Relaxed structures from a DFT study of vanadium (V, which isn't a vacancy) on Ti's site in TiO2 (I41/amd)

They can include metastable forms and reference structures, such as a clean host or a free molecule. Learned potentials proposed many of the starting structures, and made any amorphous part.

A periodic cell (O108Ti53V, charge -1, net moment 2 μB), relaxed in DD-r2SCAN (16.6% exact exchange):
162
Lattice="-3.7584 7.5168 9.5413 -7.5168 3.7584 -9.5413 -13.1544 -1.8792 4.7706" pbc="T T T"
Ti -9.397 3.75 -7.162
O -11.276 3.756 -6.754
O -7.515 3.762 -6.748
O -13.156 3.742 -5.185
O -9.393 3.742 -5.186
Ti -15.034 3.758 -4.77
Ti -11.274 3.751 -4.775
Ti -7.518 3.758 -4.774
O -18.783 1.884 -4.359
O -15.03 1.877 -4.36
O -11.272 1.862 -4.368
O -7.513 1.876 -4.361
O -3.755 1.883 -4.358
O -11.274 5.608 -4.387
O -7.52 5.634 -4.359
O -11.273 3.737 -2.812
O -18.797 3.761 -2.794
O -15.047 3.757 -2.798
O -7.511 3.754 -2.799
O -11.275 7.438 -2.813
Ti -18.79 1.872 -2.391
Ti -15.032 1.876 -2.387
Ti -11.274 1.88 -2.391
Ti -7.515 1.876 -2.387
Ti -3.757 1.88 -2.383
Ti -15.035 5.636 -2.383
Ti -11.275 5.642 -2.387
Ti -7.517 5.634 -2.384
O -16.915 1.88 -1.975
O -13.156 1.883 -1.982
O -9.393 1.875 -1.976
O -5.639 1.881 -1.971
O -16.919 5.636 -1.971
O -13.164 5.613 -1.972
O -9.387 5.612 -1.969
O -18.792 1.878 -0.411
O -15.037 1.894 -0.414
O -11.273 1.896 -0.416
O -7.518 1.882 -0.411
O -3.763 1.878 -0.406
O -18.797 5.637 -0.407
O -15.04 5.644 -0.409
O -11.274 5.643 -0.411
O -7.513 5.639 -0.407
O -11.275 9.397 -0.362
Ti -16.916 1.883 -0.001
Ti -13.156 1.89 -0.003
Ti -9.399 1.883 0
Ti -5.64 1.881 0.004
Ti -1.88 1.881 0.003
Ti -20.676 5.642 0.006
Ti -16.916 5.643 0.002
Ti -13.156 5.644 -0.002
Ti -9.397 5.641 0
Ti -5.639 5.639 0.005
Ti -13.122 9.397 -0.017
Ti -9.431 9.396 -0.018
O -13.154 0.032 0.386
O -9.401 0.005 0.412
O -5.645 0.001 0.412
O -1.886 0.005 0.41
O -16.916 3.761 0.412
O -13.156 3.775 0.407
O -9.392 3.761 0.414
O -5.637 3.759 0.415
O -16.921 7.517 0.413
O -13.163 7.518 0.41
O -9.386 7.514 0.413
O -16.921 1.884 1.974
O -13.154 1.903 1.962
O -9.391 1.885 1.973
O -5.641 1.879 1.977
O -1.879 1.88 1.977
O -20.67 5.632 1.977
O -16.916 5.638 1.976
O -13.152 5.644 1.975
O -9.395 5.638 1.977
O -5.638 5.637 1.979
O -16.916 9.396 1.978
O -13.152 9.397 1.978
O -9.396 9.396 1.979
Ti -13.155 -0.004 2.385
Ti -9.398 0.002 2.386
Ti -5.639 -0.005 2.385
Ti -16.912 3.759 2.388
Ti -13.152 3.759 2.383
Ti -9.389 3.762 2.388
Ti -5.627 3.758 2.393
Ti -20.701 7.517 2.4
Ti -16.925 7.518 2.392
Ti -13.157 7.52 2.383
Ti -9.389 7.523 2.384
O -15.042 0.029 2.803
O -11.269 0.029 2.803
O -7.518 0.007 2.796
O -18.791 3.758 2.801
O -15.034 3.765 2.799
O -11.272 3.765 2.8
O -7.515 3.764 2.802
O -3.76 3.756 2.794
O -22.533 7.517 2.806
O -18.791 7.518 2.8
O -15.034 7.517 2.795
O -11.272 7.519 2.797
O -7.515 7.516 2.802
O -13.155 0.001 4.362
O -9.393 -0.002 4.363
O -16.912 3.755 4.363
O -13.153 3.755 4.362
O -9.394 3.756 4.364
O -5.636 3.752 4.365
O -20.665 7.514 4.368
O -16.911 7.508 4.361
O -13.152 7.509 4.359
O -9.394 7.515 4.363
Ti -11.276 0.002 4.771
Ti -3.759 3.746 4.802
Ti -15.033 3.759 4.775
Ti -11.276 3.761 4.773
Ti -7.515 3.762 4.777
Ti -18.807 7.515 4.767
Ti -15.038 7.512 4.767
Ti -11.277 7.514 4.766
Ti -7.517 7.516 4.774
O -15.035 1.88 5.186
O -11.273 1.881 5.185
O -7.511 1.877 5.182
O -18.786 5.635 5.186
O -15.031 5.631 5.184
O -11.272 5.636 5.183
O -7.507 5.638 5.186
O -3.759 5.639 5.185
O -15.037 3.757 6.749
O -11.28 3.759 6.748
O -7.525 3.754 6.748
O -18.798 7.517 6.749
O -15.035 7.511 6.746
O -11.277 7.516 6.745
O -7.522 7.523 6.748
V -3.76 5.639 7.113
Ti -15.043 1.877 7.162
Ti -11.281 1.877 7.159
Ti -18.779 5.639 7.164
Ti -15.038 5.639 7.164
Ti -11.27 5.637 7.164
Ti -7.49 5.638 7.172
O -13.158 1.882 7.572
O -16.914 5.641 7.565
O -13.158 5.637 7.572
O -9.402 5.638 7.572
O -5.657 5.637 7.576
O -15.036 1.872 9.136
O -18.791 5.644 9.136
O -15.036 5.644 9.136
O -11.281 5.638 9.134
O -7.526 5.639 9.139
Ti -13.154 5.637 9.544
Ti -9.386 5.637 9.537
Ti -16.913 5.654 9.572
O -13.165 3.759 9.957
O -13.153 5.644 11.519
O -16.914 5.718 11.5

A periodic cell (O108Ti53V, charge +1), relaxed in r2SCAN:
162
Lattice="-3.7774 7.5549 9.5809 -7.5549 3.7774 -9.5809 -13.221 -1.8887 4.7904" pbc="T T T"
Ti -9.468 3.773 -7.193
O -11.336 3.774 -6.778
O -7.559 3.782 -6.756
O -13.225 3.776 -5.2
O -9.449 3.784 -5.195
Ti -15.117 3.784 -4.79
Ti -11.345 3.778 -4.786
Ti -7.568 3.769 -4.831
O -18.887 1.89 -4.378
O -15.109 1.892 -4.379
O -11.335 1.888 -4.381
O -3.772 1.892 -4.38
O -11.333 5.666 -4.384
O -7.554 1.92 -4.337
O -7.565 5.646 -4.301
O -18.891 3.776 -2.804
O -15.114 3.781 -2.802
O -11.323 3.779 -2.805
O -11.328 7.556 -2.806
O -7.564 3.851 -2.725
Ti -7.556 1.817 -2.373
Ti -18.868 1.88 -2.397
Ti -15.097 1.898 -2.393
Ti -11.324 1.889 -2.396
Ti -3.778 1.889 -2.395
V -7.474 5.585 -2.395
Ti -15.094 5.669 -2.393
Ti -11.291 5.667 -2.406
O -17 1.884 -1.987
O -13.217 1.894 -1.989
O -9.438 1.909 -1.986
O -5.674 1.911 -1.985
O -17.001 5.675 -1.981
O -13.208 5.669 -1.989
O -9.398 5.676 -2.002
O -7.535 5.676 -0.489
O -18.889 1.906 -0.403
O -15.106 1.889 -0.411
O -11.327 1.887 -0.41
O -7.556 1.859 -0.398
O -3.781 1.883 -0.41
O -18.894 5.633 -0.401
O -15.101 5.669 -0.409
O -11.307 5.667 -0.423
O -11.332 9.442 -0.408
Ti -17.001 1.889 -0.001
Ti -13.22 1.888 -0.001
Ti -9.448 1.897 0.01
Ti -5.667 1.891 0.002
Ti -1.892 1.891 -0.003
Ti -20.787 5.678 0.02
Ti -17.008 5.67 -0.009
Ti -13.227 5.67 -0.016
Ti -9.456 5.677 -0.019
Ti -13.221 9.442 -0.001
Ti -9.448 9.447 -0.002
O -13.215 0 0.407
O -9.447 -0.01 0.41
O -5.667 -0.005 0.412
O -1.89 -0.001 0.411
O -16.969 3.778 0.399
O -13.202 3.782 0.404
O -9.411 3.784 0.402
O -5.684 3.779 0.404
O -16.997 7.549 0.411
O -13.207 7.553 0.409
O -9.423 7.554 0.408
O -17.021 1.896 1.986
O -13.221 1.892 1.982
O -9.453 1.89 1.982
O -5.662 1.89 1.988
O -1.892 1.889 1.984
O -20.786 5.62 2.004
O -17.019 5.66 1.988
O -13.217 5.667 1.983
O -9.437 5.668 1.977
O -5.672 5.67 1.967
O -17.004 9.438 1.99
O -13.221 9.443 1.988
O -9.456 9.444 1.988
Ti -13.223 0.001 2.392
Ti -9.447 -0.016 2.395
Ti -5.676 -0.013 2.394
Ti -16.927 3.778 2.374
Ti -13.185 3.782 2.382
Ti -9.422 3.778 2.39
Ti -5.658 3.758 2.399
Ti -20.777 7.513 2.408
Ti -16.999 7.546 2.397
Ti -13.223 7.55 2.394
Ti -9.435 7.549 2.395
O -18.961 3.786 2.726
O -15.115 0.011 2.801
O -11.336 0 2.804
O -7.559 0.004 2.803
O -15.11 3.78 2.786
O -11.329 3.783 2.805
O -7.554 3.78 2.805
O -3.778 3.789 2.803
O -22.666 7.549 2.807
O -18.889 7.545 2.806
O -15.109 7.545 2.804
O -11.331 7.553 2.816
O -7.556 7.558 2.808
O -17.03 3.776 4.338
O -13.225 0 4.379
O -9.447 -0.002 4.38
O -13.23 3.779 4.375
O -9.446 3.781 4.381
O -5.668 3.777 4.379
O -20.777 7.555 4.385
O -16.999 7.557 4.382
O -13.219 7.566 4.386
O -9.446 7.567 4.387
Ti -11.338 0.001 4.785
Ti -18.879 3.79 4.833
Ti -15.102 3.779 4.799
Ti -11.329 3.773 4.791
Ti -7.557 3.782 4.797
Ti -3.781 3.781 4.793
Ti -11.335 7.547 4.783
Ti -18.889 7.567 4.787
Ti -15.113 7.558 4.791
Ti -7.557 7.557 4.795
O -15.122 1.891 5.195
O -11.336 1.89 5.201
O -7.554 1.891 5.202
O -18.895 5.671 5.197
O -15.122 5.663 5.196
O -11.335 5.675 5.207
O -7.555 5.67 5.203
O -3.776 5.665 5.2
O -15.108 3.775 6.766
O -11.339 3.773 6.777
O -7.555 3.78 6.778
O -18.884 7.558 6.779
O -15.1 7.554 6.778
O -11.335 7.554 6.796
O -7.566 7.559 6.781
Ti -15.105 1.88 7.187
Ti -11.334 1.867 7.192
Ti -11.338 5.63 7.2
Ti -18.883 5.69 7.194
Ti -15.105 5.667 7.188
Ti -7.556 5.668 7.19
Ti -3.778 5.666 7.186
O -13.223 1.882 7.605
O -16.998 5.665 7.594
O -13.222 5.662 7.599
O -9.448 5.666 7.6
O -5.668 5.669 7.596
O -15.11 1.868 9.174
O -11.337 5.647 9.178
O -18.887 5.667 9.171
O -15.108 5.652 9.173
O -7.555 5.659 9.175
Ti -16.998 5.665 9.583
Ti -13.226 5.671 9.599
Ti -9.443 5.665 9.583
O -13.222 3.751 10.005
O -17.002 5.667 11.567
O -13.224 5.652 11.571

A periodic cell (O108Ti53V, net moment 1 μB), relaxed in r2SCAN:
162
Lattice="-3.7774 7.5549 9.5809 -7.5549 3.7774 -9.5809 -13.221 -1.8887 4.7904" pbc="T T T"
Ti -9.445 3.794 -7.18
O -11.332 3.775 -6.775
O -7.556 3.784 -6.776
O -13.22 3.772 -5.199
O -9.444 3.776 -5.198
Ti -15.11 3.776 -4.789
Ti -11.334 3.763 -4.784
Ti -7.553 3.779 -4.79
O -18.89 1.89 -4.382
O -15.118 1.885 -4.384
O -11.334 1.884 -4.383
O -7.558 1.887 -4.382
O -3.775 1.888 -4.378
O -11.332 5.661 -4.383
O -7.552 5.666 -4.38
O -18.885 3.778 -2.801
O -15.111 3.775 -2.805
O -11.332 3.771 -2.807
O -7.55 3.775 -2.805
O -11.309 7.537 -2.797
Ti -18.886 1.88 -2.4
Ti -15.108 1.879 -2.396
Ti -11.331 1.89 -2.39
Ti -7.553 1.885 -2.395
Ti -3.775 1.888 -2.394
Ti -15.108 5.66 -2.396
Ti -11.329 5.675 -2.381
Ti -7.556 5.663 -2.395
O -17 1.887 -1.985
O -13.222 1.89 -1.985
O -9.442 1.888 -1.984
O -5.664 1.882 -1.986
O -9.439 5.648 -1.979
O -16.997 5.675 -1.987
O -13.221 5.664 -1.982
O -18.887 1.882 -0.409
O -15.11 1.887 -0.409
O -11.332 1.888 -0.408
O -7.552 1.889 -0.408
O -3.778 1.896 -0.407
O -18.886 5.667 -0.406
O -15.11 5.657 -0.409
O -11.333 5.665 -0.405
O -7.553 5.665 -0.405
O -11.355 9.442 -0.383
Ti -17.002 1.891 -0.001
Ti -13.225 1.903 0.002
Ti -9.443 1.892 0.003
Ti -5.667 1.894 0.002
Ti -1.893 1.895 0.003
Ti -20.771 5.671 0.006
Ti -16.997 5.669 0
Ti -13.224 5.67 0.002
Ti -9.44 5.67 0.005
Ti -13.188 9.446 0.042
Ti -9.493 9.444 -0.024
O -13.22 0.004 0.409
O -9.437 0.001 0.411
O -5.653 0 0.407
O -1.899 0.008 0.414
O -16.998 3.777 0.41
O -13.22 3.778 0.41
O -9.441 3.777 0.414
O -5.663 3.779 0.413
O -13.235 7.549 0.412
O -16.988 7.557 0.405
O -9.447 7.554 0.409
O -17.002 1.889 1.988
O -13.221 1.893 1.986
O -9.438 1.891 1.988
O -5.665 1.89 1.989
O -1.892 1.895 1.993
O -20.793 5.665 1.988
O -17.005 5.668 1.985
O -13.223 5.664 1.991
O -9.439 5.668 1.99
O -5.665 5.67 1.987
O -16.997 9.444 1.978
O -13.218 9.444 1.982
O -9.457 9.444 1.983
Ti -13.218 -0.013 2.411
Ti -9.443 0.003 2.397
Ti -5.664 0.004 2.396
Ti -17 3.776 2.396
Ti -13.218 3.764 2.403
Ti -9.438 3.78 2.399
Ti -5.657 3.783 2.398
Ti -13.232 7.536 2.404
Ti -20.844 7.553 2.403
Ti -17.025 7.551 2.4
Ti -9.446 7.562 2.393
O -15.11 0.006 2.81
O -11.328 0.019 2.812
O -7.553 -0.002 2.804
O -18.888 3.782 2.806
O -15.111 3.781 2.806
O -11.329 3.78 2.807
O -7.548 3.78 2.809
O -3.774 3.786 2.81
O -22.717 7.557 2.792
O -18.903 7.56 2.799
O -15.116 7.557 2.806
O -11.335 7.554 2.805
O -7.553 7.562 2.807
O -13.221 0 4.387
O -9.441 0 4.385
O -16.999 3.778 4.382
O -13.22 3.774 4.382
O -9.44 3.774 4.385
O -5.658 3.784 4.388
O -20.802 7.552 4.367
O -17.01 7.553 4.377
O -13.225 7.55 4.381
O -9.443 7.557 4.382
Ti -11.329 0 4.795
Ti -3.767 3.746 4.805
Ti -18.889 3.783 4.791
Ti -15.111 3.781 4.789
Ti -11.327 3.779 4.791
Ti -7.546 3.779 4.79
Ti -18.911 7.556 4.77
Ti -15.12 7.553 4.784
Ti -11.33 7.557 4.786
Ti -7.55 7.556 4.788
O -15.109 1.893 5.204
O -11.33 1.891 5.204
O -7.55 1.889 5.202
O -18.894 5.67 5.198
O -15.114 5.667 5.2
O -11.334 5.666 5.199
O -7.562 5.667 5.194
O -3.779 5.667 5.252
O -15.107 3.782 6.778
O -11.335 3.78 6.779
O -7.536 3.781 6.78
O -18.89 7.555 6.774
O -15.114 7.554 6.776
O -11.333 7.554 6.776
O -7.536 7.551 6.78
V -3.874 5.665 7.126
Ti -15.108 1.9 7.19
Ti -11.332 1.886 7.186
Ti -18.886 5.671 7.187
Ti -15.12 5.672 7.188
Ti -11.358 5.666 7.183
Ti -7.605 5.664 7.182
O -13.22 1.892 7.599
O -16.997 5.667 7.6
O -13.221 5.672 7.597
O -9.44 5.668 7.579
O -5.604 5.667 7.55
O -7.533 5.666 9.136
O -15.109 1.893 9.176
O -18.881 5.659 9.175
O -15.108 5.663 9.174
O -11.322 5.665 9.169
Ti -16.99 5.7 9.596
Ti -13.214 5.666 9.591
Ti -9.429 5.667 9.587
O -13.225 3.779 9.989
O -16.976 5.684 11.575
O -13.238 5.668 11.568

A periodic cell (O108Ti53V, charge -1, net moment 2 μB), relaxed in r2SCAN:
162
Lattice="-3.7774 7.5549 9.5809 -7.5549 3.7774 -9.5809 -13.221 -1.8887 4.7904" pbc="T T T"
Ti -9.446 3.771 -7.191
O -11.333 3.775 -6.783
O -7.554 3.782 -6.779
O -13.221 3.762 -5.202
O -9.442 3.762 -5.203
Ti -15.11 3.777 -4.79
Ti -11.332 3.767 -4.791
Ti -7.556 3.778 -4.794
O -18.878 1.894 -4.382
O -15.109 1.885 -4.383
O -11.33 1.873 -4.389
O -7.552 1.885 -4.383
O -3.775 1.892 -4.38
O -11.331 5.643 -4.401
O -7.557 5.662 -4.382
O -18.892 3.78 -2.802
O -15.121 3.773 -2.807
O -11.332 3.757 -2.818
O -7.55 3.773 -2.807
O -11.333 7.493 -2.81
Ti -18.885 1.885 -2.401
Ti -15.107 1.885 -2.397
Ti -11.331 1.892 -2.398
Ti -7.552 1.886 -2.396
Ti -3.775 1.889 -2.393
Ti -15.108 5.665 -2.394
Ti -11.331 5.677 -2.392
Ti -7.556 5.664 -2.395
O -17.001 1.888 -1.986
O -13.224 1.89 -1.991
O -9.442 1.884 -1.986
O -5.668 1.889 -1.983
O -13.23 5.645 -1.983
O -9.436 5.644 -1.98
O -17.004 5.666 -1.984
O -18.888 1.886 -0.41
O -15.113 1.9 -0.412
O -11.331 1.902 -0.412
O -7.556 1.891 -0.408
O -3.781 1.89 -0.404
O -18.892 5.666 -0.405
O -15.116 5.67 -0.407
O -11.332 5.67 -0.407
O -7.551 5.665 -0.405
O -11.332 9.445 -0.371
Ti -17.001 1.892 0
Ti -13.223 1.901 0
Ti -9.446 1.892 0
Ti -5.668 1.89 0.004
Ti -1.891 1.892 0.004
Ti -20.78 5.671 0.006
Ti -17.001 5.671 0.001
Ti -13.224 5.672 -0.001
Ti -9.445 5.668 0
Ti -5.669 5.668 0.005
Ti -13.185 9.445 -0.012
Ti -9.483 9.443 -0.013
O -13.222 0.024 0.392
O -9.446 0.004 0.41
O -5.668 0.001 0.409
O -1.895 0.006 0.408
O -17.002 3.78 0.41
O -13.224 3.79 0.406
O -9.439 3.78 0.412
O -5.665 3.778 0.414
O -17.002 7.557 0.408
O -13.23 7.555 0.407
O -9.434 7.551 0.41
O -17.005 1.894 1.985
O -13.221 1.91 1.976
O -9.439 1.894 1.986
O -5.668 1.889 1.989
O -1.891 1.891 1.99
O -20.781 5.66 1.988
O -17.002 5.668 1.986
O -13.22 5.671 1.986
O -9.442 5.667 1.989
O -5.667 5.667 1.99
O -16.999 9.444 1.986
O -13.216 9.445 1.984
O -9.449 9.444 1.986
Ti -13.222 -0.011 2.4
Ti -9.446 -0.001 2.396
Ti -5.667 -0.006 2.395
Ti -16.999 3.778 2.397
Ti -13.22 3.773 2.395
Ti -9.437 3.777 2.399
Ti -5.656 3.777 2.402
Ti -20.814 7.555 2.408
Ti -17.014 7.556 2.4
Ti -13.226 7.554 2.393
Ti -9.437 7.557 2.395
O -15.118 0.025 2.812
O -11.325 0.025 2.811
O -7.554 0.005 2.804
O -18.886 3.779 2.808
O -15.111 3.784 2.807
O -11.329 3.784 2.809
O -7.552 3.783 2.811
O -3.779 3.779 2.806
O -22.672 7.554 2.799
O -18.89 7.557 2.805
O -15.111 7.556 2.804
O -11.33 7.556 2.805
O -7.553 7.557 2.81
O -13.221 0.001 4.386
O -9.44 -0.001 4.385
O -16.998 3.775 4.384
O -13.22 3.774 4.384
O -9.441 3.775 4.386
O -5.664 3.773 4.388
O -17.001 7.547 4.381
O -13.22 7.546 4.38
O -20.78 7.552 4.38
O -9.442 7.553 4.384
Ti -11.332 0.003 4.791
Ti -15.111 3.779 4.794
Ti -11.333 3.781 4.793
Ti -7.553 3.781 4.798
Ti -3.778 3.759 4.822
Ti -15.116 7.55 4.786
Ti -18.905 7.553 4.781
Ti -11.335 7.553 4.786
Ti -7.555 7.554 4.794
O -15.111 1.891 5.205
O -11.329 1.891 5.204
O -7.548 1.886 5.2
O -18.885 5.665 5.202
O -15.108 5.661 5.202
O -11.328 5.665 5.201
O -7.545 5.667 5.203
O -3.778 5.667 5.22
O -15.112 3.778 6.781
O -11.338 3.778 6.78
O -7.555 3.772 6.779
O -15.113 7.55 6.776
O -18.894 7.554 6.778
O -11.334 7.554 6.777
O -7.553 7.561 6.78
V -3.779 5.668 7.136
Ti -15.117 1.889 7.193
Ti -11.336 1.888 7.189
Ti -18.875 5.669 7.193
Ti -15.111 5.669 7.195
Ti -11.321 5.667 7.194
Ti -7.518 5.668 7.199
O -13.225 1.891 7.6
O -16.999 5.668 7.597
O -13.223 5.667 7.601
O -9.445 5.666 7.597
O -5.661 5.666 7.589
O -15.113 1.884 9.179
O -18.885 5.671 9.178
O -15.112 5.671 9.178
O -11.334 5.668 9.176
O -7.552 5.668 9.171
Ti -16.998 5.689 9.609
Ti -13.219 5.666 9.583
Ti -9.429 5.666 9.571
O -13.23 3.778 9.992
O -16.999 5.729 11.563
O -13.226 5.673 11.57
